Relaxed structures: P-3m1 MgI2(01-11) on Pnma CsPbBr3(010)

4 cells of MgI2(01-11) on 2 of CsPbBr3(010), with [2-1-10] along [100]; the film is strained by +2.4% and +1.4% in the plane and −0.9% along its normal. The learned potential PET-MAD placed the film on the substrate, for up to three pairs of terminations. DFT then relaxed up to 6 Å on each side of the interface, with the rest of the substrate held and the rest of the film rigid, and the same atoms of each slab alone.

The interface (48 Br, 16 Cs, 48 I, 24 Mg and 16 Pb atoms), relaxed in r2SCAN+rVV10:
152
Lattice="0 8.429 0 -15.877 0 0 0 0 53.76" pbc="T T F"
Br -15.543 0.029 6.791
Br -7.605 0.029 6.791
Br -12.255 4.257 6.796
Br -4.316 4.257 6.796
Cs -7.968 3.66 7.078
Cs -0.029 3.66 7.078
Cs -11.866 7.874 7.078
Cs -3.928 7.874 7.078
Br -10.392 1.664 9.397
Br -2.453 1.664 9.397
Br -9.453 5.88 9.4
Br -1.514 5.88 9.4
Pb -11.917 4.213 9.718
Pb -3.979 4.213 9.718
Pb -15.866 8.424 9.714
Pb -7.927 8.424 9.714
Br -14.374 2.573 10.187
Br -6.435 2.573 10.187
Br -13.409 6.785 10.187
Br -5.47 6.785 10.187
Cs -12.086 0.582 12.75
Cs -4.148 0.582 12.75
Br -11.395 4.184 12.75
Br -3.457 4.184 12.75
Cs -15.698 4.796 12.75
Cs -7.76 4.796 12.75
Br -8.451 8.398 12.75
Br -0.513 8.398 12.75
Br -14.37 2.561 15.28
Br -6.432 2.561 15.28
Br -13.414 6.776 15.28
Br -5.476 6.776 15.28
Pb -7.939 0 15.689
Pb 0 0 15.689
Pb -11.908 4.215 15.689
Pb -3.969 4.215 15.689
Br -10.401 1.653 16.097
Br -2.463 1.653 16.097
Br -9.445 5.868 16.097
Br -1.507 5.868 16.097
Br -15.364 0.031 18.628
Br -7.426 0.031 18.628
Cs -8.117 3.633 18.628
Cs -0.179 3.633 18.628
Br -12.42 4.245 18.628
Br -4.482 4.245 18.628
Cs -11.729 7.847 18.628
Cs -3.791 7.847 18.628
Br -10.401 1.653 21.159
Br -2.463 1.653 21.159
Br -9.445 5.868 21.159
Br -1.507 5.868 21.159
Pb -7.939 0 21.567
Pb 0 0 21.567
Pb -11.908 4.215 21.567
Pb -3.969 4.215 21.567
Br -14.37 2.561 21.976
Br -6.432 2.561 21.976
Br -13.414 6.776 21.976
Br -5.476 6.776 21.976
Cs -3.997 0.557 24.438
Cs -7.939 4.679 24.414
Cs -12.115 0.548 24.467
Cs -15.724 4.832 24.471
Br -8.631 8.338 24.457
Br -0.489 8.422 24.467
Br -11.467 4.206 24.632
Br -3.397 4.242 24.606
Br -5.786 6.641 26.436
Br -6.181 2.381 26.619
Br -14.177 2.51 26.642
Br -13.587 6.689 26.874
Pb -7.88 0.037 27.366
Pb -15.768 0.209 27.441
Pb -4.21 4.416 27.444
Pb -12.059 4.274 27.542
Br -9.511 5.801 27.809
Br -10.433 1.496 27.896
Br -1.917 2.542 27.869
Br -2.259 6.873 27.902
I -7.697 3.327 30.302
I -15.614 4.955 30.279
I -15.497 0.67 30.516
Mg -1.597 2.845 30.535
Mg -9.421 5.53 30.534
I -7.546 7.732 30.468
Mg -9.735 1.333 30.551
Mg -1.724 6.986 30.557
I -3.7 0.8 30.838
I -3.833 4.96 30.834
I -11.625 7.464 30.796
I -11.783 3.369 30.861
I -9.423 1.168 33.474
I -1.441 2.965 33.483
I -9.362 5.357 33.483
I -1.467 7.128 33.483
Mg -3.453 0.881 33.749
Mg -11.393 7.417 33.745
Mg -11.404 3.241 33.813
Mg -3.473 5.074 33.817
I -13.43 1.064 34.024
I -5.504 3.022 34.03
I -13.441 5.287 34.033
I -5.495 7.239 34.028
I -3.134 0.987 36.662
I -11.072 3.094 36.662
I -3.134 5.201 36.662
I -11.072 7.309 36.662
Mg -13.109 0.998 36.929
Mg -5.17 3.105 36.929
Mg -13.109 5.212 36.929
Mg -5.17 7.319 36.929
I -7.207 1.009 37.197
I -15.145 3.116 37.197
I -7.207 5.223 37.197
I -15.145 7.33 37.197
I -12.782 0.987 39.822
I -4.843 3.094 39.822
I -12.782 5.201 39.822
I -4.843 7.309 39.822
Mg -6.88 0.998 40.088
Mg -14.818 3.105 40.088
Mg -6.88 5.212 40.088
Mg -14.818 7.319 40.088
I -0.978 1.009 40.356
I -8.916 3.116 40.356
I -0.978 5.223 40.356
I -8.916 7.33 40.356
I -6.591 1.006 42.991
I -14.529 3.113 42.991
I -6.591 5.22 42.991
I -14.529 7.328 42.991
Mg -0.672 1.009 43.251
Mg -8.611 3.116 43.251
Mg -0.672 5.223 43.251
Mg -8.611 7.33 43.251
I -10.681 1.006 43.383
I -2.743 3.114 43.383
I -10.681 5.221 43.383
I -2.743 7.328 43.383
I -0.437 1.007 46.137
I -8.376 3.115 46.137
I -0.437 5.222 46.137
I -8.376 7.329 46.137
Mg -10.523 1.012 46.194
Mg -2.584 3.119 46.194
Mg -10.523 5.227 46.194
Mg -2.584 7.334 46.194
I -4.28 1.011 46.972
I -12.218 3.119 46.972
I -4.28 5.226 46.972
I -12.218 7.333 46.972

The strained slab of P-3m1 MgI2(01-11) alone (48 I and 24 Mg atoms), relaxed in r2SCAN+rVV10:
72
Lattice="0 8.429 0 -15.877 0 0 0 0 30.24" pbc="T T F"
I -15.717 0.984 6.653
I -7.781 3.094 6.655
I -15.715 5.198 6.657
I -7.781 7.307 6.656
Mg -9.467 0.987 7.443
Mg -1.526 3.093 7.437
Mg -9.468 5.201 7.442
Mg -1.526 7.306 7.439
I -3.68 0.986 7.494
I -11.62 3.091 7.497
I -3.681 5.199 7.496
I -11.621 7.305 7.495
I -1.377 3.093 10.25
I -9.318 0.987 10.254
I -9.318 5.198 10.256
I -1.38 7.308 10.252
Mg -3.454 0.988 10.381
Mg -11.394 3.093 10.382
Mg -3.453 5.2 10.381
Mg -11.393 7.308 10.381
I -13.411 0.984 10.643
I -5.472 3.093 10.643
I -13.411 5.2 10.643
I -5.47 7.307 10.643
I -3.135 0.979 13.278
I -11.074 3.086 13.278
I -3.135 5.193 13.278
I -11.074 7.301 13.278
Mg -13.11 0.99 13.544
Mg -5.172 3.097 13.544
Mg -13.11 5.204 13.544
Mg -5.172 7.311 13.544
I -7.208 1.001 13.812
I -15.147 3.108 13.812
I -7.208 5.215 13.812
I -15.147 7.322 13.812
I -12.783 0.979 16.437
I -4.845 3.086 16.437
I -12.783 5.193 16.437
I -4.845 7.301 16.437
Mg -6.881 0.99 16.704
Mg -14.82 3.097 16.704
Mg -6.881 5.204 16.704
Mg -14.82 7.311 16.704
I -0.979 1.001 16.971
I -8.918 3.108 16.971
I -0.979 5.215 16.971
I -8.918 7.322 16.971
I -6.592 0.998 19.606
I -14.531 3.105 19.606
I -6.592 5.212 19.606
I -14.531 7.32 19.606
Mg -0.674 1.001 19.866
Mg -8.612 3.108 19.866
Mg -0.674 5.215 19.866
Mg -8.612 7.322 19.866
I -10.683 0.998 19.998
I -2.744 3.106 19.998
I -10.683 5.213 19.998
I -2.744 7.32 19.998
Mg -10.524 1.004 22.809
I -0.439 0.999 22.752
I -8.377 3.107 22.752
Mg -2.586 3.111 22.809
Mg -10.524 5.219 22.809
I -0.439 5.214 22.752
I -8.377 7.321 22.752
Mg -2.586 7.326 22.809
I -4.281 1.003 23.587
I -12.22 3.111 23.587
I -4.281 5.218 23.587
I -12.22 7.325 23.587

The interface (48 Br, 16 Cs, 48 I, 24 Mg and 16 Pb atoms), relaxed in r2SCAN+rVV10:
152
Lattice="0 8.429 0 -15.877 0 0 0 0 53.76" pbc="T T F"
Br -14.372 2.503 6.771
Br -6.433 2.503 6.771
Br -13.4 6.724 6.771
Br -5.462 6.724 6.771
Pb -11.95 4.142 6.993
Pb -4.011 4.142 6.993
Pb -15.833 8.354 6.993
Pb -7.895 8.354 6.993
Br -10.271 1.722 7.552
Br -2.333 1.722 7.552
Br -9.568 5.936 7.558
Br -1.63 5.936 7.558
Br -15.362 0.004 9.819
Br -7.423 0.004 9.819
Br -12.42 4.221 9.823
Br -4.482 4.221 9.823
Cs -8.109 3.653 9.87
Cs -0.171 3.653 9.87
Cs -11.724 7.87 9.868
Cs -3.786 7.87 9.868
Br -10.401 1.653 12.416
Br -2.463 1.653 12.416
Br -9.445 5.868 12.416
Br -1.507 5.868 12.416
Pb -7.939 0 12.824
Pb 0 0 12.824
Pb -11.908 4.215 12.824
Pb -3.969 4.215 12.824
Br -14.37 2.561 13.232
Br -6.432 2.561 13.232
Br -13.414 6.776 13.232
Br -5.476 6.776 13.232
Cs -12.086 0.582 15.763
Cs -4.148 0.582 15.763
Br -11.395 4.184 15.763
Br -3.457 4.184 15.763
Cs -15.698 4.796 15.763
Cs -7.76 4.796 15.763
Br -8.451 8.398 15.763
Br -0.513 8.398 15.763
Br -14.37 2.561 18.294
Br -6.432 2.561 18.294
Br -13.414 6.776 18.294
Br -5.476 6.776 18.294
Pb -7.939 0 18.702
Pb 0 0 18.702
Pb -11.908 4.215 18.702
Pb -3.969 4.215 18.702
Br -10.401 1.653 19.11
Br -2.463 1.653 19.11
Br -9.445 5.868 19.11
Br -1.507 5.868 19.11
Br -15.364 0.031 21.642
Br -7.426 0.031 21.642
Cs -8.117 3.633 21.642
Cs -0.179 3.633 21.642
Br -12.42 4.245 21.642
Br -4.482 4.245 21.642
Cs -11.729 7.847 21.642
Cs -3.791 7.847 21.642
Br -1.485 5.886 24.039
Br -10.291 1.638 24.106
Br -9.419 5.963 24.183
Br -2.362 1.683 24.269
Pb -7.849 0.069 24.555
Pb -11.794 4.19 24.648
Pb -3.898 4.26 24.644
Pb -15.847 8.361 24.586
Br -6.361 2.581 24.799
Br -14.134 2.315 24.871
Br -13.453 6.66 24.977
Br -5.421 6.831 25.026
Cs -15.802 4.466 27.046
Cs -7.759 4.755 27.19
Cs -11.804 0.387 27.336
Br -11.353 4.099 27.446
Cs -4.114 0.683 27.491
Br -3.484 4.228 27.458
Br -8.245 0.77 27.776
Br -0.584 7.946 27.755
I -14.007 1.55 30.198
I -13.964 5.676 30.205
I -5.996 3.033 30.29
I -5.987 7.112 30.253
Mg -0.027 7.773 30.337
Mg -7.889 0.892 30.383
I -2.046 1.41 30.894
I -9.92 3.181 30.874
I -2.017 5.476 30.852
I -9.937 7.25 30.852
Mg -15.723 3.592 31.019
Mg -7.765 5.107 31.074
I -7.683 1.025 33.47
I -15.629 7.628 33.454
I -15.566 3.391 33.748
Mg -1.775 1.219 33.797
Mg -9.686 3.143 33.791
I -7.626 5.275 33.791
Mg -1.748 5.516 33.785
Mg -9.714 7.439 33.794
I -11.753 1.118 34.035
I -11.711 5.328 34.045
I -3.819 7.538 34.045
I -3.776 3.338 34.056
I -1.454 1.164 36.696
I -9.393 3.271 36.696
I -1.454 5.379 36.696
I -9.393 7.486 36.696
Mg -11.429 1.175 36.962
Mg -3.491 3.282 36.962
Mg -11.429 5.389 36.962
Mg -3.491 7.496 36.962
I -5.527 1.186 37.23
I -13.466 3.293 37.23
I -5.527 5.4 37.23
I -13.466 7.508 37.23
I -11.102 1.164 39.855
I -3.164 3.271 39.855
I -11.102 5.379 39.855
I -3.164 7.486 39.855
Mg -5.2 1.175 40.122
Mg -13.139 3.282 40.122
Mg -5.2 5.389 40.122
Mg -13.139 7.496 40.122
I -15.175 1.186 40.389
I -7.237 3.293 40.389
I -15.175 5.4 40.389
I -7.237 7.508 40.389
I -4.911 1.183 43.024
I -12.85 3.29 43.024
I -4.911 5.398 43.024
I -12.85 7.505 43.024
Mg -14.87 1.186 43.284
Mg -6.931 3.293 43.284
Mg -14.87 5.401 43.284
Mg -6.931 7.508 43.284
I -9.002 1.184 43.416
I -1.063 3.291 43.416
I -9.002 5.398 43.416
I -1.063 7.505 43.416
I -14.635 1.185 46.17
Mg -8.843 1.19 46.227
I -6.697 3.292 46.17
Mg -0.905 3.297 46.227
I -14.635 5.399 46.17
Mg -8.843 5.404 46.227
I -6.697 7.506 46.17
Mg -0.905 7.511 46.227
I -2.6 1.189 47.005
I -10.539 3.296 47.005
I -2.6 5.403 47.005
I -10.539 7.51 47.005
